Relaxed surfaces of Co2GaGe2 (P-3m1)

Miller indices refer to the conventional cell with roughly a = 4.1 Å, c = 4.8 Å. A slab's termination, or an adsorbate's site, needn't be the most stable one. Unless it was free, the lattice is the bulk crystal's, which may come from another functional.

A (0001) slab (4 Co, 2 Ga and 4 Ge atoms), relaxed in RPBE:
10
Lattice="4.1554 0 0 -2.0777 3.5987 0 0 0 22.1656" pbc="T T F"
Ge 0 2.399 7.023
Co 2.078 1.2 7.901
Ga 0 0 8.574
Co 0 2.399 9.448
Ge 2.078 1.2 10.308
Ge 0 2.399 11.858
Co 2.078 1.2 12.718
Ga 0 0 13.591
Co 0 2.399 14.265
Ge 2.078 1.2 15.143

A (0001) slab with H added as an adsorbate (12 Co, 6 Ga, 12 Ge and 1 H atoms), relaxed in RPBE with the first 15 atoms held:
31
Lattice="0 7.1974 0 -6.2331 3.5987 0 0 0 22.1656" pbc="T T F"
Ge -4.155 2.399 5.773
Ge 0 2.399 5.773
Ge -2.078 5.998 5.773
Co -2.078 1.2 6.651
Co -4.155 4.798 6.651
Co 0 4.798 6.651
Ga 0 0 7.324
Ga -2.078 3.599 7.324
Ga -4.155 7.197 7.324
Co -4.155 2.399 8.198
Co 0 2.399 8.198
Co -2.078 5.998 8.198
Ge -2.078 1.2 9.058
Ge -4.155 4.798 9.058
Ge 0 4.798 9.058
Ge -4.158 2.408 10.609
Ge -0.022 2.386 10.607
Ge -2.072 5.991 10.609
Co -2.078 1.2 11.502
Co -4.172 4.808 11.466
Co 0 4.779 11.466
Ga -4.164 7.193 12.237
Ga -0.008 0.016 12.325
Ga -2.067 3.584 12.325
Co -4.154 2.412 13.015
Co -2.066 5.992 13.015
Co -6.191 6.022 13.065
Ge -4.106 4.798 13.883
Ge -2.215 8.318 13.948
Ge -6.209 8.44 13.883
H -0.588 2.06 14.468

A (0001) slab with S added as an adsorbate (12 Co, 6 Ga, 12 Ge and 1 S atoms), relaxed in RPBE with the first 15 atoms held:
31
Lattice="0 7.1974 0 -6.2331 3.5987 0 0 0 22.1656" pbc="T T F"
Ge -4.155 2.399 5.773
Ge 0 2.399 5.773
Ge -2.078 5.998 5.773
Co -2.078 1.2 6.651
Co -4.155 4.798 6.651
Co 0 4.798 6.651
Ga 0 0 7.324
Ga -2.078 3.599 7.324
Ga -4.155 7.197 7.324
Co -4.155 2.399 8.198
Co 0 2.399 8.198
Co -2.078 5.998 8.198
Ge -2.078 1.2 9.058
Ge -4.155 4.798 9.058
Ge 0 4.798 9.058
Ge -0.002 2.398 10.579
Ge -2.081 5.995 10.595
Ge -4.16 9.595 10.595
Co -2.088 8.391 11.426
Co -4.152 4.789 11.525
Co -0.006 4.806 11.525
Ga -4.203 7.17 12.248
Ga -6.217 3.601 12.265
Ga -2.068 3.612 12.265
Co -0.178 2.297 12.945
Co -4.132 2.414 12.988
Co -2.053 6.011 12.988
Ge -2.248 8.298 13.867
Ge -3.99 4.815 14.003
Ge -6.135 8.532 14.003
S -5.718 6.295 15.002

A (0001) slab with S added as an adsorbate (12 Co, 6 Ga, 12 Ge and 1 S atoms), relaxed in RPBE with the first 15 atoms held:
31
Lattice="0 7.1974 0 -6.2331 3.5987 0 0 0 22.1656" pbc="T T F"
Ge -4.155 2.399 5.773
Ge 0 2.399 5.773
Ge -2.078 5.998 5.773
Co -2.078 1.2 6.651
Co -4.155 4.798 6.651
Co 0 4.798 6.651
Ga 0 0 7.324
Ga -2.078 3.599 7.324
Ga -4.155 7.197 7.324
Co -4.155 2.399 8.198
Co 0 2.399 8.198
Co -2.078 5.998 8.198
Ge -2.078 1.2 9.058
Ge -4.155 4.798 9.058
Ge 0 4.798 9.058
Ge -6.216 5.988 10.6
Ge -2.075 6.013 10.591
Ge -4.167 9.587 10.591
Co -2.053 1.208 11.457
Co -4.166 4.804 11.54
Co -6.228 8.372 11.457
Ga -2.066 3.592 12.196
Ga -6.217 3.631 12.298
Ga -4.175 7.167 12.298
Co -0.102 2.458 13.033
Co -2.058 5.996 12.975
Co -4.144 9.58 12.975
Ge 0.001 4.942 13.9
Ge -2.202 8.325 13.9
Ge -3.909 4.656 13.986
S -5.62 5.644 15.103

A (0001) slab with S added as an adsorbate (12 Co, 6 Ga, 12 Ge and 1 S atoms), relaxed in RPBE with the first 15 atoms held:
31
Lattice="0 7.1974 0 -6.2331 3.5987 0 0 0 22.1656" pbc="T T F"
Ge -4.155 2.399 5.773
Ge 0 2.399 5.773
Ge -2.078 5.998 5.773
Co -2.078 1.2 6.651
Co -4.155 4.798 6.651
Co 0 4.798 6.651
Ga 0 0 7.324
Ga -2.078 3.599 7.324
Ga -4.155 7.197 7.324
Co -4.155 2.399 8.198
Co 0 2.399 8.198
Co -2.078 5.998 8.198
Ge -2.078 1.2 9.058
Ge -4.155 4.798 9.058
Ge 0 4.798 9.058
Ge 0 2.399 10.498
Ge -4.155 2.399 10.618
Ge -2.078 5.998 10.618
Co -4.087 4.759 11.508
Co 0 4.877 11.508
Co -2.146 8.358 11.508
Ga 0 0.033 12.301
Ga -2.049 3.582 12.301
Ga -4.184 7.181 12.301
Co 0 2.399 12.752
Co -4.155 2.399 13.034
Co -2.078 5.998 13.034
Ge -4.056 4.741 14.016
Ge 0 4.913 14.016
Ge -2.177 8.339 14.016
S 0 2.399 14.946
